Relaxed point defects in CdMgPtO4 (P1)

Each is one defect in a periodic cell, named by the atoms that it adds and removes. Nearby atoms may have rearranged, and its site needn't be the most stable one. Unless it was free, the lattice is the bulk crystal's, which may come from another functional.

O in place of one Mg atom (Cd16Mg15O65Pt16, charge +2, atomic moments summing to 1.8 μB), loosely relaxed in r2SCAN:
112
Lattice="-6.1953 -6.0535 -8.7494 0.0071 -12.395 0.0032 -6.4021 6.0606 8.7605" pbc="T T T"
O -6.465 -16.912 -6.689
O -6.468 -10.699 -6.698
Mg -7.838 -9.137 -6.457
Mg -7.837 -6.076 -6.466
Mg -7.794 -15.346 -6.446
O -6.524 -13.811 -6.369
Mg -7.792 -12.264 -6.445
O -6.552 -7.614 -6.369
Cd -4.695 -10.752 -5.467
Cd -4.693 -4.604 -5.47
O -7.89 -15.147 -4.392
Mg -6.301 -13.81 -4.356
O -7.887 -12.489 -4.378
O -7.934 -8.939 -4.417
Mg -6.328 -7.608 -4.355
O -7.956 -6.3 -4.403
Pt -9.368 -13.821 -4.26
Pt -3.19 -13.809 -4.319
Pt -3.157 -7.621 -4.299
O -4.705 -12.488 -4.183
O -4.706 -6.305 -4.173
O -4.712 -15.194 -4.117
O -4.705 -8.986 -4.103
Cd -7.947 -10.686 -3.222
Cd -7.942 -4.52 -3.224
O -3.427 -13.881 -2.273
O -9.717 -7.683 -2.263
O -9.63 -13.887 -2.213
O -6.073 -13.88 -2.249
Mg -4.799 -12.305 -2.16
O -6.078 -7.673 -2.248
O -3.412 -7.692 -2.239
Mg -4.781 -6.119 -2.175
Pt -4.772 -9.198 -2.11
Pt -11.012 -2.998 -2.115
Pt -4.777 -3.012 -2.119
O -9.713 -4.566 -1.955
O -9.711 -10.726 -1.941
O -6.136 -10.709 -1.937
O -3.449 -10.747 -1.939
O -3.444 -4.554 -1.943
O -6.129 -4.527 -1.944
Cd -1.581 -1.563 -1.173
Cd -7.872 -7.754 -1.148
Cd -1.54 -7.757 -1.132
Cd -7.802 -1.536 -1.032
O -11.088 -9.475 -0.068
O -11.086 -5.89 -0.057
O -11.07 -3.292 -0.064
O -4.796 -3.305 -0.05
O -11.054 -12.07 -0.029
O -4.797 -12.081 -0.036
O -4.788 -9.465 -0.033
O -4.794 -5.91 -0.047
O -1.646 -12.102 0.125
Pt -9.5 -10.787 0.092
Pt -6.37 -10.781 0.114
Pt -3.202 -10.81 0.087
Pt -0.064 -10.816 0.069
O -1.636 -5.905 0.136
Pt -9.503 -4.617 0.08
Pt -6.381 -4.629 0.101
Pt -3.2 -4.622 0.08
Pt -0.07 -4.61 0.06
O -7.933 -12.064 0.182
O -7.928 -9.468 0.234
O -1.638 -9.523 0.175
O -7.944 -5.931 0.189
O -7.937 -3.336 0.206
O -1.652 -3.323 0.166
Cd -4.682 -7.623 1.29
Cd -11.153 -7.63 1.358
Cd -11.165 -1.428 1.368
Cd -4.865 -1.438 1.365
O -9.329 -10.864 2.074
O -6.584 -10.784 2.118
O -2.982 -10.836 2.073
O -6.595 -4.694 2.105
O -2.984 -4.671 2.068
O -9.343 -4.588 2.063
Mg -8.049 -9.348 2.339
Mg -8.068 -6.105 2.336
Mg -7.955 -3.058 2.317
Mg -7.954 -0.01 2.323
O -9.305 -7.726 2.43
O -6.66 -1.54 2.371
O -3.038 -1.548 2.435
O -2.992 -7.754 2.494
O -6.576 -7.738 2.472
O -9.347 -1.53 2.461
Cd -4.769 -4.675 3.237
Cd -4.764 1.462 3.26
O -6.391 -7.683 3.806
O -8.271 -9.172 4.325
O -8.269 -6.323 4.335
O -8.023 -2.883 4.348
Pt -3.259 -1.564 4.435
Mg -6.435 -1.547 4.39
O -8.047 -0.231 4.377
O -4.502 -6.367 4.61
O -4.793 -2.933 4.62
O -4.791 -0.247 4.561
O -4.576 3.206 4.686
Cd -8.06 -4.593 5.586
Cd -8.051 1.528 5.582
O -6.171 -1.625 6.482
Mg -4.851 -6.268 6.612
Pt -4.865 -3.15 6.619
Mg -4.88 -0.062 6.573
O -6.052 4.553 6.749
O -6.203 -4.682 6.773
O -6.195 1.556 6.766

O in place of one Mg atom (Cd16Mg15O65Pt16, charge -2), loosely relaxed in r2SCAN:
112
Lattice="-6.1953 -6.0535 -8.7494 0.0071 -12.395 0.0032 -6.4021 6.0606 8.7605" pbc="T T T"
Pt -6.232 -16.846 -8.666
O -6.433 -16.895 -6.667
O -6.477 -10.727 -6.697
O -6.616 -7.632 -6.524
Mg -7.803 -15.342 -6.411
Mg -7.835 -12.286 -6.443
O -6.528 -13.807 -6.348
Cd -4.682 -10.831 -5.518
Cd -4.627 -4.544 -5.412
O -7.945 -8.969 -4.504
Mg -6.336 -7.599 -4.494
O -4.726 -6.45 -4.538
O -7.953 -6.301 -4.49
O -7.887 -15.184 -4.364
O -7.921 -12.499 -4.373
Pt -3.146 -7.643 -4.354
Pt -9.424 -13.842 -4.283
Mg -6.32 -13.805 -4.32
Pt -3.112 -13.826 -4.298
O -4.665 -12.507 -4.187
O -4.655 -9.052 -4.207
O -4.682 -15.163 -4.074
Cd -7.935 -10.666 -3.243
Cd -7.855 -4.632 -3.19
O -6.321 -8.11 -2.521
O -3.333 -13.852 -2.256
O -3.416 -7.772 -2.347
O -9.693 -7.687 -2.257
O -9.69 -13.891 -2.227
O -6.05 -13.786 -2.234
Mg -4.723 -12.303 -2.188
Pt -4.746 -9.255 -2.207
Pt -4.761 -2.939 -2.06
O -6.109 -10.785 -1.995
O -3.356 -10.758 -1.956
O -9.71 -10.744 -1.953
O -6.319 -6.747 -1.952
O -9.701 -4.544 -1.913
O -3.439 -4.438 -1.899
O -6.284 -4.172 -1.809
Cd -1.626 -7.735 -1.193
Cd -7.824 -1.611 -1.126
Cd -1.514 -1.556 -1.097
Cd -7.98 -7.655 -0.904
O -4.743 -12.075 -0.075
O -4.762 -9.473 -0.112
O -11.057 -12.085 -0.041
O -11.049 -9.469 -0.04
O -11.054 -5.897 -0.031
O -11.105 -3.272 -0.046
O -4.758 -3.216 0.001
O -7.91 -12.095 0.142
O -1.613 -12.073 0.14
Pt -9.476 -10.806 0.084
Pt -6.335 -10.805 0.053
Pt -3.171 -10.783 0.063
O -1.659 -5.91 0.125
O -4.802 -5.787 0.139
Pt -9.499 -4.566 0.138
Pt -3.219 -4.594 0.087
Pt -0.067 -4.625 0.058
O -1.615 -3.332 0.148
O -7.912 -9.52 0.191
O -1.607 -9.493 0.187
Pt -6.358 -4.52 0.17
O -7.931 -5.802 0.277
O -7.972 -3.251 0.286
Cd -4.831 -7.602 1.335
Cd -11.142 -7.622 1.407
Cd -4.871 -1.378 1.36
Cd -11.126 -1.368 1.482
O -9.259 -10.825 2.074
O -6.529 -10.836 2.06
O -2.973 -10.832 2.057
O -2.966 -4.671 2.087
O -9.277 -4.616 2.128
O -6.557 -4.634 2.188
Mg -1.666 -3.103 2.244
Mg -7.896 -9.278 2.324
Mg -7.914 -0.001 2.314
Mg -1.647 -0.012 2.253
O -6.618 -7.754 2.377
O -9.294 -7.738 2.443
Mg -7.896 -6.191 2.358
Mg -7.893 -3.06 2.368
O -9.258 -1.543 2.398
O -6.618 -1.516 2.417
O -3.054 -1.547 2.417
O -3.016 -7.777 2.459
Cd -4.72 -4.731 3.291
Cd -4.741 1.477 3.274
O -7.977 -9.102 4.358
Mg -6.393 -7.764 4.398
O -7.99 -6.453 4.387
O -7.941 -2.864 4.393
Pt -3.257 -1.572 4.418
Mg -6.415 -1.517 4.427
O -8.045 -0.222 4.372
O -4.778 -9.145 4.644
O -4.776 -6.454 4.583
O -4.805 -2.927 4.646
O -4.788 -0.223 4.589
Cd -8.016 -4.636 5.507
Cd -8.149 1.541 5.571
O -6.147 -7.82 6.503
O -6.154 -1.605 6.543
Mg -4.854 -6.265 6.586
Pt -4.851 -3.142 6.641
Mg -4.856 -0.05 6.595
Pt -4.856 3.038 6.644
O -6.196 -4.667 6.794
O -6.221 1.525 6.769

O in place of one Mg atom (Cd16Mg15O65Pt16, charge -4), loosely relaxed in r2SCAN:
112
Lattice="-6.1953 -6.0535 -8.7494 0.0071 -12.395 0.0032 -6.4021 6.0606 8.7605" pbc="T T T"
O -6.501 -16.984 -6.662
O -6.419 -10.728 -6.674
O -6.533 -13.896 -6.478
Mg -7.782 -12.296 -6.443
Mg -7.833 -9.181 -6.396
Mg -7.854 -6.137 -6.42
O -6.554 -7.655 -6.31
Cd -4.546 -10.842 -5.455
Cd -4.693 -4.68 -5.476
O -7.866 -15.291 -4.488
Mg -6.279 -13.95 -4.43
Pt -3.242 -13.803 -4.378
O -7.691 -12.575 -4.415
O -7.922 -8.995 -4.353
O -7.925 -6.341 -4.361
Pt -9.277 -13.797 -4.255
Mg -6.346 -7.665 -4.295
O -4.839 -12.546 -4.216
Pt -9.448 -7.658 -4.239
Pt -3.163 -7.638 -4.244
O -4.704 -9.022 -4.101
O -4.73 -6.343 -4.118
O -4.702 -2.913 -4.141
Cd -8.147 -10.822 -3.277
Cd -7.952 -4.551 -3.199
O -6.066 -13.956 -2.295
O -3.44 -13.89 -2.295
O -9.628 -13.905 -2.203
Mg -4.833 -12.346 -2.22
O -9.668 -7.695 -2.164
O -6.098 -7.725 -2.225
O -3.428 -7.748 -2.194
Pt -4.801 -9.263 -2.088
Mg -4.792 -6.172 -2.102
Pt -4.743 -3.055 -2.146
O -6.184 -10.779 -1.955
O -3.458 -10.808 -1.957
Pt -11.056 -9.195 -2.035
O -6.089 -4.567 -2.009
O -9.74 -4.545 -1.985
O -3.404 -4.591 -1.945
O -9.75 -10.723 -1.798
Cd -1.565 -1.607 -1.254
Cd -1.564 -7.765 -1.066
Cd -7.797 -1.478 -1.103
Cd -7.765 -7.75 -0.856
O -4.785 -12.183 -0.06
O -11.07 -5.846 -0.063
O -11.155 -3.234 -0.05
O -4.727 -3.24 -0.074
O -11.16 -12.155 0.013
O -4.795 -9.552 -0.03
O -11.125 -9.524 0.029
O -4.804 -5.861 -0.002
O -1.661 -12.18 0.135
Pt -6.382 -10.871 0.109
Pt -3.236 -10.883 0.07
Pt -0.104 -10.868 0.095
O -7.974 -5.726 0.073
Pt -3.205 -4.614 0.102
Pt -0.075 -4.593 0.069
Pt -9.517 -4.508 0.054
Pt -6.366 -4.52 0.052
Pt -9.553 -10.885 0.176
O -8.012 -9.678 0.177
O -1.686 -9.569 0.175
O -1.64 -5.911 0.168
O -1.641 -3.308 0.2
O -7.956 -3.22 0.16
O -7.97 -12.16 0.256
O -6.967 -7.771 1.205
Cd -11.128 -7.59 1.327
Cd -11.181 -1.484 1.406
Cd -4.867 -1.48 1.423
Cd -4.972 -7.61 1.761
O -9.28 -4.529 2.019
O -6.567 -4.389 1.998
O -3.012 -10.92 2.063
O -6.551 -10.809 2.125
O -2.992 -4.662 2.095
O -9.285 -10.854 2.169
Mg -1.656 -9.342 2.269
Mg -7.922 -9.204 2.262
Mg -7.952 -2.993 2.326
O -9.334 -7.704 2.404
Mg -7.729 -6.211 2.364
O -6.655 -1.466 2.446
Mg -7.938 0.036 2.407
O -2.976 -7.76 2.467
O -3.044 -1.597 2.498
O -9.353 -1.489 2.514
O -6.062 -6.666 3.35
Cd -4.88 -4.857 3.301
Cd -4.753 1.538 3.354
O -8.104 -9.02 4.248
O -8.59 -6.116 4.198
O -7.997 -2.872 4.395
Mg -6.425 -1.541 4.454
O -8.047 -0.233 4.471
O -4.794 -0.247 4.603
O -4.621 -9.098 4.661
O -4.807 -2.945 4.705
O -3.956 -6.01 4.871
Cd -8.066 1.688 5.462
Cd -7.999 -4.676 5.559
Mg -4.851 -6.266 6.577
O -6.176 -1.596 6.561
Mg -4.868 -0.047 6.598
Pt -4.845 3.085 6.624
O -6.074 -7.769 6.685
O -6.217 -4.672 6.818
O -6.244 1.576 6.765

O in place of one Mg atom (Cd16Mg15O65Pt16, charge +1, atomic moments summing to 2.7 μB), loosely relaxed in r2SCAN:
112
Lattice="-6.1953 -6.0535 -8.7494 0.0071 -12.395 0.0032 -6.4021 6.0606 8.7605" pbc="T T T"
O -6.466 -16.91 -6.684
O -6.468 -10.706 -6.688
Mg -7.826 -9.133 -6.453
Mg -7.83 -6.083 -6.458
Mg -7.801 -15.346 -6.435
O -6.529 -13.814 -6.369
Mg -7.797 -12.265 -6.435
O -6.541 -7.612 -6.38
Cd -4.691 -10.758 -5.465
Cd -4.69 -4.598 -5.469
O -7.89 -15.146 -4.39
O -7.881 -12.491 -4.372
O -7.916 -8.944 -4.411
Mg -6.328 -7.606 -4.366
O -7.94 -6.3 -4.396
Pt -9.379 -13.812 -4.252
Mg -6.312 -13.811 -4.349
Pt -3.197 -13.807 -4.319
Pt -3.158 -7.618 -4.297
O -4.725 -12.489 -4.175
O -4.71 -6.3 -4.174
O -4.718 -15.189 -4.112
O -4.704 -8.986 -4.105
Cd -7.967 -10.689 -3.226
Cd -7.949 -4.519 -3.228
O -3.427 -13.879 -2.267
O -9.719 -7.69 -2.259
O -9.63 -13.888 -2.206
O -6.074 -13.883 -2.233
Mg -4.802 -12.307 -2.159
O -6.074 -7.673 -2.245
O -3.416 -7.691 -2.237
Mg -4.782 -6.116 -2.178
Pt -4.773 -9.202 -2.112
Pt -11 -3.008 -2.098
Pt -4.775 -3.012 -2.114
O -3.448 -10.752 -1.945
O -9.72 -10.729 -1.933
O -6.14 -10.71 -1.941
O -9.695 -4.6 -1.945
O -3.438 -4.555 -1.95
O -6.127 -4.526 -1.944
Cd -1.552 -1.569 -1.19
Cd -7.873 -7.751 -1.15
Cd -1.545 -7.758 -1.129
Cd -7.813 -1.54 -1.026
O -11.089 -9.474 -0.06
O -11.085 -5.899 -0.058
O -11.056 -12.062 -0.032
O -4.799 -12.083 -0.035
O -4.788 -9.469 -0.039
O -4.793 -5.911 -0.05
O -11.068 -3.302 -0.046
O -4.792 -3.299 -0.048
O -1.647 -12.102 0.126
Pt -9.502 -10.783 0.094
Pt -6.373 -10.782 0.111
Pt -3.202 -10.813 0.085
Pt -0.068 -10.813 0.071
O -1.64 -5.907 0.139
Pt -9.504 -4.627 0.085
Pt -6.375 -4.627 0.102
Pt -3.2 -4.621 0.079
Pt -0.066 -4.613 0.068
O -7.936 -12.063 0.183
O -7.929 -9.467 0.232
O -1.643 -9.521 0.181
O -7.937 -5.93 0.185
O -7.938 -3.341 0.21
O -1.651 -3.329 0.167
Cd -4.683 -7.629 1.284
Cd -11.164 -7.628 1.352
Cd -11.163 -1.429 1.351
Cd -4.857 -1.432 1.381
O -9.325 -10.86 2.079
O -6.584 -10.786 2.117
O -2.98 -10.84 2.071
O -6.594 -4.692 2.106
O -2.981 -4.665 2.065
O -9.336 -4.594 2.074
Mg -8.043 -9.337 2.34
Mg -8.058 -6.12 2.336
Mg -7.956 -3.059 2.322
Mg -7.953 -0.008 2.328
O -9.323 -7.727 2.429
O -6.607 -7.737 2.376
O -3.03 -1.553 2.437
O -6.664 -1.541 2.366
O -2.999 -7.749 2.495
O -9.346 -1.529 2.46
Cd -4.765 -4.68 3.246
Cd -4.76 1.47 3.272
O -6.346 -7.696 3.722
O -8.261 -9.151 4.315
O -8.285 -6.331 4.325
O -8.019 -2.88 4.354
Pt -3.26 -1.569 4.438
Mg -6.438 -1.541 4.392
O -8.047 -0.225 4.382
O -4.498 -6.334 4.624
O -4.809 -2.931 4.626
O -4.808 -0.244 4.557
O -4.572 3.215 4.683
Cd -8.053 -4.605 5.579
Cd -8.03 1.552 5.577
O -6.175 -1.622 6.493
Mg -4.867 -6.275 6.603
Pt -4.87 -3.15 6.624
Mg -4.877 -0.063 6.565
O -6.057 4.571 6.734
O -6.213 -4.676 6.779
O -6.19 1.55 6.779

O in place of one Mg atom (Cd16Mg15O65Pt16, charge -1, atomic moments summing to 0.9 μB), loosely relaxed in r2SCAN:
112
Lattice="-6.1953 -6.0535 -8.7494 0.0071 -12.395 0.0032 -6.4021 6.0606 8.7605" pbc="T T T"
Pt -6.238 -16.85 -8.672
O -6.432 -16.896 -6.672
O -6.468 -10.719 -6.696
O -6.579 -7.618 -6.493
Mg -7.831 -6.063 -6.481
Mg -7.804 -15.337 -6.418
O -6.528 -13.806 -6.353
Mg -7.829 -12.28 -6.437
Cd -4.674 -10.842 -5.519
Cd -4.632 -4.544 -5.433
O -7.926 -8.96 -4.481
Mg -6.337 -7.612 -4.486
O -4.709 -6.437 -4.457
O -7.932 -6.301 -4.456
O -7.891 -15.172 -4.374
O -7.921 -12.501 -4.373
Pt -9.429 -13.836 -4.292
Mg -6.319 -13.809 -4.327
Pt -3.121 -13.83 -4.298
Pt -3.163 -7.636 -4.335
O -4.673 -12.51 -4.181
O -4.671 -9.053 -4.197
O -4.683 -15.179 -4.077
Cd -7.945 -10.677 -3.247
Cd -7.878 -4.588 -3.195
O -6.278 -8.081 -2.483
O -3.349 -13.862 -2.254
O -3.384 -7.817 -2.347
O -9.697 -7.684 -2.257
O -9.695 -13.888 -2.237
O -6.056 -13.819 -2.236
Mg -4.736 -12.319 -2.182
Pt -4.74 -9.269 -2.194
Pt -4.753 -2.958 -2.064
O -6.11 -10.783 -1.992
O -3.369 -10.771 -1.956
O -9.715 -10.741 -1.955
O -6.219 -6.759 -1.874
O -9.706 -4.548 -1.925
O -3.408 -4.425 -1.885
O -6.237 -4.242 -1.827
Cd -1.601 -7.724 -1.154
Cd -7.837 -1.582 -1.127
Cd -1.523 -1.557 -1.11
Cd -7.993 -7.654 -0.913
O -11.058 -12.083 -0.051
O -4.75 -12.082 -0.066
O -4.761 -9.484 -0.107
O -11.097 -3.276 -0.057
O -11.055 -9.472 -0.048
O -11.055 -5.897 -0.038
O -4.762 -3.215 0
O -7.917 -12.094 0.148
O -1.613 -12.083 0.144
Pt -9.478 -10.805 0.079
Pt -6.341 -10.81 0.058
Pt -3.17 -10.795 0.066
O -1.657 -5.897 0.134
Pt -9.498 -4.57 0.12
Pt -3.21 -4.576 0.101
Pt -0.064 -4.623 0.059
O -7.914 -9.518 0.187
O -1.611 -9.5 0.184
O -4.786 -5.775 0.167
Pt -6.35 -4.527 0.161
O -1.606 -3.321 0.158
O -7.928 -5.809 0.26
O -7.966 -3.257 0.257
Cd -4.833 -7.619 1.344
Cd -11.145 -7.624 1.398
Cd -11.127 -1.409 1.399
Cd -4.866 -1.379 1.386
O -9.266 -10.826 2.071
O -6.536 -10.834 2.063
O -2.969 -10.834 2.058
O -2.961 -4.656 2.094
O -9.279 -4.608 2.111
O -6.564 -4.618 2.169
Mg -7.904 -9.271 2.319
Mg -7.91 -3.051 2.346
Mg -1.647 -3.092 2.259
Mg -7.923 0.006 2.315
O -9.303 -7.734 2.446
O -6.629 -7.744 2.364
Mg -7.907 -6.188 2.351
O -9.294 -1.531 2.426
O -6.637 -1.516 2.41
O -3.036 -1.542 2.425
O -3.015 -7.767 2.452
Cd -4.727 -4.729 3.282
Cd -4.742 1.48 3.271
O -7.983 -9.097 4.35
Mg -6.401 -7.758 4.391
O -8.004 -6.449 4.381
O -7.988 -2.854 4.382
Pt -3.248 -1.569 4.424
Mg -6.421 -1.52 4.418
O -8.063 -0.225 4.379
O -4.784 -9.139 4.635
O -4.781 -6.45 4.572
O -4.804 -2.923 4.638
O -4.789 -0.229 4.579
Cd -8.025 -4.638 5.505
Cd -8.128 1.553 5.564
O -6.15 -7.821 6.498
O -6.165 -1.61 6.526
Mg -4.861 -6.26 6.575
Pt -4.856 -3.141 6.634
Mg -4.865 -0.051 6.585
Pt -4.857 3.04 6.633
O -6.205 -4.662 6.786
O -6.22 1.526 6.768

O in place of one Mg atom (Cd16Mg15O65Pt16, charge -3, atomic moments summing to 0.9 μB), loosely relaxed in r2SCAN:
112
Lattice="-6.1953 -6.0535 -8.7494 0.0071 -12.395 0.0032 -6.4021 6.0606 8.7605" pbc="T T T"
O -6.482 -16.971 -6.66
O -6.433 -10.723 -6.676
Mg -7.827 -15.387 -6.46
O -6.527 -13.87 -6.45
Mg -7.791 -12.292 -6.442
Mg -7.828 -9.171 -6.407
Mg -7.845 -6.127 -6.418
O -6.551 -7.647 -6.319
Cd -4.578 -10.82 -5.457
Cd -4.674 -4.649 -5.467
O -7.856 -15.252 -4.457
Mg -6.297 -13.898 -4.405
Pt -3.235 -13.791 -4.362
O -7.772 -12.544 -4.401
O -7.915 -8.991 -4.367
O -7.928 -6.337 -4.362
Pt -9.324 -13.822 -4.262
Mg -6.344 -7.65 -4.302
O -4.826 -12.516 -4.2
Pt -9.444 -7.66 -4.246
Pt -3.161 -7.625 -4.241
O -4.705 -9.006 -4.094
O -4.728 -6.327 -4.124
O -4.715 -2.878 -4.131
Cd -8.1 -10.788 -3.256
Cd -7.958 -4.541 -3.211
O -6.069 -13.928 -2.278
O -3.447 -13.881 -2.282
O -9.643 -13.908 -2.211
Mg -4.826 -12.332 -2.206
O -9.655 -7.716 -2.171
O -6.1 -7.711 -2.222
O -3.431 -7.732 -2.189
Pt -11.044 -9.216 -2.052
Pt -4.801 -9.247 -2.089
Mg -4.797 -6.153 -2.114
Pt -4.757 -3.039 -2.137
O -6.179 -10.765 -1.954
O -9.73 -4.555 -1.97
O -6.106 -4.55 -1.986
O -3.464 -10.793 -1.943
O -3.418 -4.576 -1.949
O -9.744 -10.766 -1.843
Cd -1.575 -1.602 -1.244
Cd -1.554 -7.767 -1.08
Cd -7.814 -1.499 -1.109
Cd -7.756 -7.73 -0.845
O -11.066 -5.851 -0.053
O -4.745 -3.249 -0.062
O -4.792 -12.159 -0.047
O -11.136 -12.149 0.011
O -4.802 -9.551 -0.031
O -11.097 -9.531 0.013
O -4.808 -5.861 -0.008
O -11.149 -3.244 -0.045
O -1.654 -12.161 0.139
Pt -6.387 -10.862 0.106
Pt -3.227 -10.872 0.081
Pt -0.089 -10.861 0.096
O -7.975 -5.732 0.105
Pt -3.206 -4.613 0.091
Pt -0.075 -4.599 0.07
Pt -9.516 -4.516 0.068
Pt -6.375 -4.526 0.067
O -7.958 -12.159 0.242
Pt -9.536 -10.886 0.151
O -8.003 -9.666 0.163
O -1.67 -9.565 0.181
O -1.645 -5.912 0.157
O -1.644 -3.314 0.191
O -7.956 -3.225 0.181
O -6.944 -7.756 1.26
Cd -11.126 -7.6 1.34
Cd -11.175 -1.482 1.409
Cd -4.864 -1.463 1.426
Cd -4.882 -7.682 1.579
O -9.29 -4.537 2.038
O -6.593 -4.439 2.029
O -2.999 -10.907 2.072
O -9.283 -10.844 2.139
O -6.554 -10.808 2.119
O -2.984 -4.661 2.081
Mg -7.917 -9.202 2.28
Mg -7.957 -2.998 2.339
O -9.329 -7.694 2.42
Mg -7.78 -6.197 2.363
O -6.655 -1.479 2.441
Mg -7.937 0.033 2.405
O -2.97 -7.772 2.465
O -3.04 -1.591 2.491
O -9.349 -1.486 2.517
O -5.989 -6.8 3.239
Cd -4.846 -4.827 3.238
Cd -4.754 1.508 3.344
O -8.496 -6.156 4.237
O -8.12 -9.029 4.259
O -7.999 -2.862 4.402
Mg -6.421 -1.543 4.454
O -8.042 -0.227 4.469
O -4.792 -0.259 4.607
O -4.631 -9.141 4.665
O -4.801 -2.957 4.693
O -4.206 -6.138 4.792
Cd -8.06 1.685 5.479
Cd -8.03 -4.646 5.581
Mg -4.877 -6.286 6.603
O -6.155 -1.619 6.565
Mg -4.854 -0.062 6.603
Pt -4.845 3.066 6.629
O -6.091 4.598 6.695
O -6.219 -4.677 6.816
O -6.234 1.558 6.77

O in place of one Cd atom (Cd15Mg16O65Pt16, charge -2), loosely relaxed in r2SCAN:
112
Lattice="-6.1953 -6.0535 -8.7494 0.0071 -12.395 0.0032 -6.4021 6.0606 8.7605" pbc="T T T"
Pt -6.231 -10.642 -8.626
O -6.455 -16.84 -6.669
O -6.482 -10.661 -6.625
Mg -7.83 -9.08 -6.487
Mg -7.826 -6.038 -6.497
Mg -7.816 -15.275 -6.447
O -6.535 -13.751 -6.356
Mg -7.827 -12.224 -6.425
O -6.546 -7.57 -6.364
Cd -4.662 -10.774 -5.474
Cd -4.642 -4.548 -5.459
O -7.901 -15.089 -4.393
O -7.946 -12.449 -4.381
O -7.921 -8.925 -4.422
Mg -6.356 -7.585 -4.361
O -7.944 -6.262 -4.406
Pt -3.164 -13.797 -4.314
Mg -6.327 -13.744 -4.335
Pt -3.212 -7.62 -4.308
O -4.755 -6.288 -4.197
O -4.735 -15.151 -4.124
O -4.711 -12.453 -4.149
O -4.761 -8.994 -4.113
Cd -7.967 -10.661 -3.217
Cd -7.96 -4.472 -3.249
O -3.363 -13.94 -2.269
O -3.485 -7.694 -2.26
O -9.697 -13.825 -2.239
O -6.076 -13.82 -2.238
O -9.685 -7.685 -2.249
O -6.108 -7.655 -2.246
Mg -4.778 -6.077 -2.188
Mg -4.715 -12.331 -2.14
Pt -11.025 -9.219 -2.122
Pt -4.813 -9.2 -2.115
Pt -11.01 -2.992 -2.081
Pt -4.785 -2.98 -2.122
O -9.732 -10.811 -1.95
O -6.14 -10.742 -1.955
O -3.452 -10.711 -1.943
O -9.663 -4.565 -1.899
O -6.158 -4.514 -1.946
O -3.455 -4.493 -1.947
Cd -1.566 -7.568 -1.262
Cd -7.862 -7.715 -1.068
Cd -7.859 -1.541 -1.117
O -11.034 -9.459 -0.07
O -4.829 -9.444 -0.056
O -4.791 -3.261 -0.051
O -11.105 -12.066 -0.033
O -4.76 -12.059 -0.024
O -11.034 -5.884 0
O -4.795 -5.882 -0.048
O -11.034 -3.266 -0.008
O -1.641 -12.007 0.134
Pt -9.505 -10.81 0.077
Pt -6.364 -10.798 0.088
Pt -0.085 -10.757 0.075
Pt -3.183 -10.747 0.086
O -1.635 -9.422 0.147
Pt -9.473 -4.593 0.125
Pt -6.357 -4.585 0.102
Pt -3.197 -4.588 0.08
O -1.621 -3.318 0.106
O -7.934 -12.103 0.169
O -7.942 -9.516 0.188
O -7.917 -5.881 0.2
O -1.624 -5.871 0.189
O -7.921 -3.28 0.228
Cd -11.155 -7.646 1.377
Cd -4.848 -7.613 1.375
Cd -11.178 -1.404 1.366
Cd -4.862 -1.412 1.373
O -9.287 -10.812 2.067
O -6.561 -10.816 2.088
O -2.973 -10.778 2.079
O -9.265 -4.599 2.122
O -6.551 -4.608 2.108
O -2.977 -4.606 2.077
Mg -7.939 -9.254 2.334
Mg -7.921 -6.187 2.339
Mg -7.936 0.039 2.273
O -9.319 -7.695 2.422
O -6.638 -7.731 2.387
Mg -7.919 -3.032 2.353
O -9.329 -1.498 2.443
O -6.647 -1.485 2.43
O -3.038 -1.505 2.442
O -3.028 -7.702 2.455
Cd -4.737 -4.72 3.292
Cd -4.763 1.503 3.283
O -8.056 -9.074 4.326
O -8.148 -0.225 4.347
Mg -6.443 -7.745 4.418
O -8.041 -6.413 4.369
O -8.023 -2.843 4.395
Pt -3.253 -1.543 4.442
Pt -3.259 -7.728 4.464
Mg -6.416 -1.504 4.452
O -4.836 -6.429 4.593
O -4.799 -2.916 4.623
O -4.788 -0.21 4.582
O -4.77 -9.122 4.663
Cd -8.077 -4.642 5.557
O -7.762 0.255 5.664
Cd -7.977 2.774 6.401
O -6.096 -1.653 6.527
O -6.232 4.46 6.526
Mg -4.982 -6.309 6.616
Mg -4.887 -0.035 6.589
O -6.226 -4.642 6.783
O -6.132 1.573 6.874
